Relaxed structures from a DFT study of the aqueous cleavage of the Ga-N bond of Ga(OH)2(H2O)-NHGa(OH)2(H2O) (a cluster model of GaN) by HF with H3O⁺; 3 further explicit waters, its parts already together

They can include metastable forms and fragments. Learned potentials proposed many of the starting structures.

The reactants' complex (1 F, 2 Ga, 19 H, 1 N and 10 O atoms, charge +1, singlet), relaxed in B3LYP-D4 in a continuum of water:
33
pbc="F F F"
O -1.375 0.258 -1.672
Ga -1.404 -1.122 -0.32
O -3.11 -1.776 -0.24
O -0.037 -2.316 -0.689
N -1.02 -0.192 1.357
Ga 0.646 0.795 1.611
O 2.071 -0.463 1.265
O 0.727 1.355 3.344
O 0.858 2.177 0.378
F -0.891 3.747 0.34
O 1.054 1.148 -2.133
O 1.131 -2.83 1.723
O -2.74 2.33 -0.932
O 2.246 -1.074 -1.285
H -0.462 0.601 -1.921
H -3.347 -2.278 -1.034
H -0.327 -3.051 -1.251
H 1.436 -1.649 -1.185
H -1.089 -0.878 2.119
H 2.278 -0.592 0.288
H 1.509 1.9 3.52
H -0.048 3.008 0.362
H 0.99 1.87 -0.554
H -3.431 2.076 -0.301
H 1.639 0.358 -2.01
H 1.319 1.586 -2.955
H -1.792 0.467 1.521
H 0.685 -2.83 0.838
H 1.766 -3.561 1.7
H -2.111 2.898 -0.419
H -1.93 1.07 -1.403
H 1.8 -1.398 1.565
H 2.959 -1.635 -1.627

The products' complex (1 F, 2 Ga, 19 H, 1 N and 10 O atoms, charge +1, singlet), relaxed in B3LYP-D4 in a continuum of water:
33
pbc="F F F"
O 0.715 -1.79 -0.231
Ga -0.885 -1.437 0.642
O -2.207 -1.266 -0.759
O -1.467 -2.554 1.956
N -0.697 0.372 1.384
Ga -0.183 1.125 -2.327
O -1.107 2.031 -1.014
O -1.073 -0.386 -2.904
O 1.392 0.349 -1.553
F 0.402 2.208 -3.656
O -3.506 0.962 -0.383
O 2.016 0.58 2.416
O 2.576 1.909 0.13
O 2.72 -1.907 1.623
H 0.679 -2.575 -0.8
H -1.776 -1.016 -1.654
H 2.352 0.837 3.288
H -1.531 -3.474 1.657
H -0.784 1.076 0.627
H -0.904 2.977 -0.974
H -1.728 -0.201 -3.594
H 1.188 -0.516 -1.061
H 1.892 0.957 -0.903
H 0.223 0.501 1.844
H -2.836 -0.49 -0.585
H -2.709 1.488 -0.657
H 2.012 -1.961 0.934
H -4.19 1.158 -1.041
H 2.334 -0.347 2.252
H 2.447 1.482 1.017
H 3.535 1.96 0.002
H 2.522 -2.621 2.247
H -1.425 0.57 2.078

An intermediate (1 F, 2 Ga, 19 H, 1 N and 10 O atoms, charge +1, singlet), relaxed in B3LYP-D4 in a continuum of water:
33
pbc="F F F"
O -2.128 1.404 3.079
Ga -1.252 0.618 1.665
O 0.381 -0.17 2.098
O -2.337 -0.554 0.668
N -0.84 2.012 0.329
Ga -0.312 1.419 -1.458
O -2.22 0.656 -1.661
O 0.385 -0.351 -1.76
O 1.551 2.156 -1.181
F -0.519 2.377 -2.986
O 1.156 -2.534 0.962
O 2.683 -1.194 -0.788
O 2.543 0.999 0.899
O -1.023 -2.335 -0.802
H -2.297 0.774 3.795
H 0.506 -0.223 3.058
H -2.36 0.081 -2.432
H -3.168 -0.778 1.114
H -0.118 2.632 0.712
H -2.453 0.118 -0.843
H 1.32 -0.578 -1.464
H 1.993 1.756 -0.348
H 2.167 2.027 -1.921
H -1.618 -1.798 -0.209
H 2.236 -1.821 -0.152
H -1.679 2.596 0.231
H 0.409 -2.721 0.357
H 3.289 -1.724 -1.328
H -0.195 -1.13 -1.476
H 1.755 0.633 1.383
H 2.88 0.224 0.403
H 0.866 -1.706 1.425
H -1.599 -2.866 -1.372
